Relaxed structures from a DFT study of CHCHCH adsorbed on Si-terminated tetragonal WSi2(112)

They can include metastable forms and reference structures, such as a clean host or a free molecule. Learned potentials proposed many of the starting structures, and made any amorphous part.

A slab (C3H3Si60W24), relaxed in rev-vdW-DF2 with the first 48 atoms held:
90
Lattice="12.8777 0 0 -3.2607 9.6582 0 0 0 25" pbc="T T F"
Si 3.079 3.092 6
Si 9.518 3.092 6
Si -0.154 6.311 6
Si 6.285 6.311 6
Si 3.051 9.531 6
Si 9.49 9.531 6
Si 5.51 2.3 6.67
Si 11.949 2.3 6.67
Si 2.276 5.519 6.67
Si 8.715 5.519 6.67
Si -0.957 8.739 6.67
Si 5.482 8.739 6.67
W 1.479 1.485 7.322
W 7.918 1.485 7.322
W 4.685 4.705 7.322
W 11.124 4.705 7.322
W 1.451 7.924 7.322
W 7.89 7.924 7.322
Si 3.887 0.671 7.973
Si 10.326 0.671 7.973
Si 0.654 3.89 7.973
Si 7.093 3.89 7.973
Si 3.86 7.109 7.973
Si 10.299 7.109 7.973
Si 3.085 3.098 8.643
Si 9.524 3.098 8.643
Si -0.148 6.317 8.643
Si 6.29 6.317 8.643
Si 3.057 9.537 8.643
Si 9.496 9.537 8.643
W 5.493 2.283 9.294
W 11.932 2.283 9.294
W 2.26 5.503 9.294
W 8.699 5.503 9.294
W -0.973 8.722 9.294
W 5.465 8.722 9.294
Si 1.462 1.468 9.946
Si 7.901 1.468 9.946
Si 4.668 4.688 9.946
Si 11.107 4.688 9.946
Si 1.435 7.907 9.946
Si 7.874 7.907 9.946
Si 3.893 0.676 10.616
Si 10.332 0.676 10.616
Si 0.66 3.896 10.616
Si 7.099 3.896 10.616
Si 3.866 7.115 10.616
Si 10.304 7.115 10.616
W 3.073 3.088 11.272
W 9.527 3.103 11.331
W -0.155 6.308 11.268
W 6.287 6.314 11.294
W 3.045 9.524 11.271
W 9.487 9.536 11.265
Si 5.497 2.288 11.875
Si 11.949 2.286 11.89
Si 2.276 5.52 11.879
Si 8.711 5.517 11.885
Si -0.957 8.745 11.874
Si 5.479 8.725 11.879
Si 7.852 1.439 12.697
Si 11.11 4.739 12.662
Si 1.448 1.465 12.774
Si 4.651 4.689 12.77
Si 1.422 7.909 12.76
Si 7.873 7.917 12.768
W 10.319 7.147 13.142
W 3.915 0.702 13.185
W 10.354 0.696 13.167
W 0.674 3.925 13.185
W 7.123 3.905 13.171
W 3.896 7.132 13.189
Si 3.023 3.093 13.881
Si -0.215 6.313 13.882
Si 6.272 6.308 13.912
Si 3.004 9.531 13.899
Si 9.447 9.545 13.892
Si 9.29 2.907 14.002
Si 5.428 2.499 14.371
Si 11.839 2.589 14.446
Si 2.193 5.694 14.375
Si -1.019 8.855 14.365
Si 5.401 8.937 14.367
Si 8.638 5.68 14.454
C 10.357 3.153 15.593
H 10.169 2.216 16.154
C 9.378 5.402 16.154
C 10.162 4.339 16.453
H 9.285 6.207 16.893
H 10.647 4.3 17.439

A slab (C3H3Si60W24), relaxed in rev-vdW-DF2 with the first 48 atoms held:
90
Lattice="12.8777 0 0 -3.2607 9.6582 0 0 0 25" pbc="T T F"
Si 3.079 3.092 6
Si 9.518 3.092 6
Si -0.154 6.311 6
Si 6.285 6.311 6
Si 3.051 9.531 6
Si 9.49 9.531 6
Si 5.51 2.3 6.67
Si 11.949 2.3 6.67
Si 2.276 5.519 6.67
Si 8.715 5.519 6.67
Si -0.957 8.739 6.67
Si 5.482 8.739 6.67
W 1.479 1.485 7.322
W 7.918 1.485 7.322
W 4.685 4.705 7.322
W 11.124 4.705 7.322
W 1.451 7.924 7.322
W 7.89 7.924 7.322
Si 3.887 0.671 7.973
Si 10.326 0.671 7.973
Si 0.654 3.89 7.973
Si 7.093 3.89 7.973
Si 3.86 7.109 7.973
Si 10.299 7.109 7.973
Si 3.085 3.098 8.643
Si 9.524 3.098 8.643
Si -0.148 6.317 8.643
Si 6.29 6.317 8.643
Si 3.057 9.537 8.643
Si 9.496 9.537 8.643
W 5.493 2.283 9.294
W 11.932 2.283 9.294
W 2.26 5.503 9.294
W 8.699 5.503 9.294
W -0.973 8.722 9.294
W 5.465 8.722 9.294
Si 1.462 1.468 9.946
Si 7.901 1.468 9.946
Si 4.668 4.688 9.946
Si 11.107 4.688 9.946
Si 1.435 7.907 9.946
Si 7.874 7.907 9.946
Si 3.893 0.676 10.616
Si 10.332 0.676 10.616
Si 0.66 3.896 10.616
Si 7.099 3.896 10.616
Si 3.866 7.115 10.616
Si 10.304 7.115 10.616
W 3.075 3.099 11.277
W 9.509 3.084 11.266
W -0.148 6.304 11.272
W 6.279 6.307 11.269
W 3.049 9.522 11.272
W 9.487 9.529 11.267
Si 5.481 2.297 11.87
Si 11.936 2.302 11.872
Si 2.279 5.53 11.889
Si 8.72 5.516 11.878
Si -0.957 8.735 11.874
Si 5.47 8.702 11.873
Si 7.929 1.483 12.646
Si 1.463 7.902 12.736
Si 1.456 1.45 12.759
Si 4.671 4.679 12.791
Si 11.098 4.683 12.81
Si 7.87 7.911 12.791
W 3.912 0.704 13.177
W 10.348 0.71 13.181
W 0.673 3.914 13.169
W 7.124 3.908 13.176
W 3.913 7.134 13.249
W 10.334 7.138 13.171
Si 3.107 3.014 13.884
Si 9.517 3.095 13.879
Si -0.125 6.287 13.881
Si 6.291 6.316 13.877
Si 9.496 9.499 13.883
Si 5.863 2.053 14.294
Si 5.328 9.026 14.306
Si 12.088 2.269 14.37
Si 2.447 5.28 14.4
Si 8.73 5.604 14.388
Si -0.767 8.655 14.369
Si 2.813 9.273 14.399
C 3.384 6.447 15.468
H 4.196 5.862 15.932
C 2.445 8.671 16.125
C 2.775 7.396 16.416
H 1.956 9.304 16.874
H 2.613 7.009 17.433

A slab (C3H3Si60W24), relaxed in rev-vdW-DF2 with the first 48 atoms held:
90
Lattice="12.8777 0 0 -3.2607 9.6582 0 0 0 25" pbc="T T F"
Si 3.079 3.092 6
Si 9.518 3.092 6
Si -0.154 6.311 6
Si 6.285 6.311 6
Si 3.051 9.531 6
Si 9.49 9.531 6
Si 5.51 2.3 6.67
Si 11.949 2.3 6.67
Si 2.276 5.519 6.67
Si 8.715 5.519 6.67
Si -0.957 8.739 6.67
Si 5.482 8.739 6.67
W 1.479 1.485 7.322
W 7.918 1.485 7.322
W 4.685 4.705 7.322
W 11.124 4.705 7.322
W 1.451 7.924 7.322
W 7.89 7.924 7.322
Si 3.887 0.671 7.973
Si 10.326 0.671 7.973
Si 0.654 3.89 7.973
Si 7.093 3.89 7.973
Si 3.86 7.109 7.973
Si 10.299 7.109 7.973
Si 3.085 3.098 8.643
Si 9.524 3.098 8.643
Si -0.148 6.317 8.643
Si 6.29 6.317 8.643
Si 3.057 9.537 8.643
Si 9.496 9.537 8.643
W 5.493 2.283 9.294
W 11.932 2.283 9.294
W 2.26 5.503 9.294
W 8.699 5.503 9.294
W -0.973 8.722 9.294
W 5.465 8.722 9.294
Si 1.462 1.468 9.946
Si 7.901 1.468 9.946
Si 4.668 4.688 9.946
Si 11.107 4.688 9.946
Si 1.435 7.907 9.946
Si 7.874 7.907 9.946
Si 3.893 0.676 10.616
Si 10.332 0.676 10.616
Si 0.66 3.896 10.616
Si 7.099 3.896 10.616
Si 3.866 7.115 10.616
Si 10.304 7.115 10.616
W 3.082 3.088 11.266
W 9.516 3.089 11.262
W -0.158 6.309 11.275
W 6.286 6.317 11.291
W 3.049 9.524 11.269
W 9.485 9.524 11.257
Si 5.506 2.295 11.878
Si 11.95 2.29 11.894
Si 2.271 5.516 11.886
Si 8.71 5.52 11.875
Si -0.958 8.738 11.873
Si 5.464 8.753 11.908
Si 7.904 1.444 12.738
Si 4.655 4.653 12.743
Si 11.131 4.677 12.738
Si 7.893 7.897 12.74
Si 1.461 1.462 12.775
Si 1.436 7.887 12.768
W 3.917 0.7 13.174
W 10.349 0.732 13.187
W 0.675 3.901 13.195
W 7.135 3.915 13.182
W 3.897 7.138 13.193
W 10.33 7.146 13.182
Si 9.558 3.05 13.847
Si 9.495 9.507 13.849
Si 3.08 3.037 13.893
Si 6.269 6.172 13.894
Si -0.15 6.255 13.898
Si 3.062 9.461 13.893
Si 5.766 2.16 14.374
Si 2.451 5.441 14.369
Si 9.022 5.362 14.364
Si 5.957 8.431 14.428
Si -0.786 8.679 14.37
Si 12.132 2.164 14.55
C 9.693 0.312 15.365
H 8.693 0.722 15.617
C 11.682 1.568 16.284
C 10.634 0.715 16.436
H 12.234 1.885 17.175
H 10.375 0.384 17.452

A slab (C3H3Si60W24), relaxed in rev-vdW-DF2 with the first 48 atoms held:
90
Lattice="12.8777 0 0 -3.2607 9.6582 0 0 0 25" pbc="T T F"
Si 3.079 3.092 6
Si 9.518 3.092 6
Si -0.154 6.311 6
Si 6.285 6.311 6
Si 3.051 9.531 6
Si 9.49 9.531 6
Si 5.51 2.3 6.67
Si 11.949 2.3 6.67
Si 2.276 5.519 6.67
Si 8.715 5.519 6.67
Si -0.957 8.739 6.67
Si 5.482 8.739 6.67
W 1.479 1.485 7.322
W 7.918 1.485 7.322
W 4.685 4.705 7.322
W 11.124 4.705 7.322
W 1.451 7.924 7.322
W 7.89 7.924 7.322
Si 3.887 0.671 7.973
Si 10.326 0.671 7.973
Si 0.654 3.89 7.973
Si 7.093 3.89 7.973
Si 3.86 7.109 7.973
Si 10.299 7.109 7.973
Si 3.085 3.098 8.643
Si 9.524 3.098 8.643
Si -0.148 6.317 8.643
Si 6.29 6.317 8.643
Si 3.057 9.537 8.643
Si 9.496 9.537 8.643
W 5.493 2.283 9.294
W 11.932 2.283 9.294
W 2.26 5.503 9.294
W 8.699 5.503 9.294
W -0.973 8.722 9.294
W 5.465 8.722 9.294
Si 1.462 1.468 9.946
Si 7.901 1.468 9.946
Si 4.668 4.688 9.946
Si 11.107 4.688 9.946
Si 1.435 7.907 9.946
Si 7.874 7.907 9.946
Si 3.893 0.676 10.616
Si 10.332 0.676 10.616
Si 0.66 3.896 10.616
Si 7.099 3.896 10.616
Si 3.866 7.115 10.616
Si 10.304 7.115 10.616
W 3.081 3.08 11.269
W 9.526 3.1 11.314
W -0.156 6.317 11.261
W 6.284 6.32 11.302
W 3.042 9.521 11.275
W 9.482 9.522 11.285
Si 5.491 2.275 11.881
Si 11.962 2.287 11.896
Si 2.273 5.492 11.865
Si 8.709 5.513 11.912
Si 5.48 8.734 11.89
Si -1.017 8.752 11.885
Si 11.145 4.749 12.526
Si 1.47 7.915 12.599
Si 7.866 1.465 12.724
Si 4.635 4.678 12.756
Si 7.864 7.922 12.784
Si 1.454 1.433 12.856
W 3.92 0.667 13.199
W 10.352 0.729 13.2
W 0.699 3.919 13.157
W 7.116 3.903 13.174
W 3.864 7.144 13.2
W 10.318 7.115 13.201
Si 3.016 3.081 13.894
Si 6.158 6.323 13.907
Si 2.997 9.545 13.894
Si 9.495 9.504 13.923
Si 9.39 3.031 13.956
Si 2.013 5.819 14.287
Si -0.49 8.281 14.259
Si 5.399 2.522 14.376
Si 11.913 2.535 14.429
Si -0.581 5.799 14.445
Si 8.396 5.753 14.409
Si 5.335 9.062 14.381
C 10.646 3.653 15.366
C 9.897 6.163 15.364
C 10.967 5.11 15.724
H 9.821 6.979 16.092
H 10.201 3.106 16.221
H -1.631 5.173 16.789

A slab (C3H3Si60W24), relaxed in rev-vdW-DF2 with the first 48 atoms held:
90
Lattice="12.8777 0 0 -3.2607 9.6582 0 0 0 25" pbc="T T F"
Si 3.079 3.092 6
Si 9.518 3.092 6
Si -0.154 6.311 6
Si 6.285 6.311 6
Si 3.051 9.531 6
Si 9.49 9.531 6
Si 5.51 2.3 6.67
Si 11.949 2.3 6.67
Si 2.276 5.519 6.67
Si 8.715 5.519 6.67
Si -0.957 8.739 6.67
Si 5.482 8.739 6.67
W 1.479 1.485 7.322
W 7.918 1.485 7.322
W 4.685 4.705 7.322
W 11.124 4.705 7.322
W 1.451 7.924 7.322
W 7.89 7.924 7.322
Si 3.887 0.671 7.973
Si 10.326 0.671 7.973
Si 0.654 3.89 7.973
Si 7.093 3.89 7.973
Si 3.86 7.109 7.973
Si 10.299 7.109 7.973
Si 3.085 3.098 8.643
Si 9.524 3.098 8.643
Si -0.148 6.317 8.643
Si 6.29 6.317 8.643
Si 3.057 9.537 8.643
Si 9.496 9.537 8.643
W 5.493 2.283 9.294
W 11.932 2.283 9.294
W 2.26 5.503 9.294
W 8.699 5.503 9.294
W -0.973 8.722 9.294
W 5.465 8.722 9.294
Si 1.462 1.468 9.946
Si 7.901 1.468 9.946
Si 4.668 4.688 9.946
Si 11.107 4.688 9.946
Si 1.435 7.907 9.946
Si 7.874 7.907 9.946
Si 3.893 0.676 10.616
Si 10.332 0.676 10.616
Si 0.66 3.896 10.616
Si 7.099 3.896 10.616
Si 3.866 7.115 10.616
Si 10.304 7.115 10.616
W 3.089 3.094 11.261
W 9.52 3.082 11.28
W -0.158 6.32 11.257
W 6.282 6.311 11.267
W 3.051 9.532 11.264
W 9.47 9.528 11.309
Si 5.504 2.295 11.876
Si 11.966 2.266 11.921
Si 2.276 5.526 11.872
Si 8.707 5.514 11.881
Si 5.489 8.726 11.873
Si -0.971 8.754 11.891
Si 7.895 1.472 12.71
Si 11.097 4.696 12.709
Si 1.429 7.905 12.726
Si 7.861 7.907 12.708
Si 4.664 4.694 12.753
Si 1.411 1.468 12.898
W 3.918 0.705 13.169
W 7.13 3.922 13.185
W 0.69 3.955 13.15
W 3.878 7.138 13.18
W 10.345 7.104 13.158
W 10.352 0.7 13.254
Si 3.043 3.085 13.867
Si 9.432 3.063 13.893
Si -0.163 6.303 13.865
Si 6.26 6.354 13.878
Si 2.975 9.544 13.877
Si 9.641 9.41 13.985
Si 5.296 8.972 14.344
Si 5.465 2.447 14.384
Si 2.305 5.568 14.374
Si 8.656 5.685 14.389
Si -0.783 8.677 14.418
Si 11.727 2.815 14.467
C 11.491 0.042 15.202
H 7.906 8.704 15.541
C 11.883 2.278 16.221
C 11.735 0.937 16.337
H -0.686 2.908 17.057
H 11.836 0.449 17.318
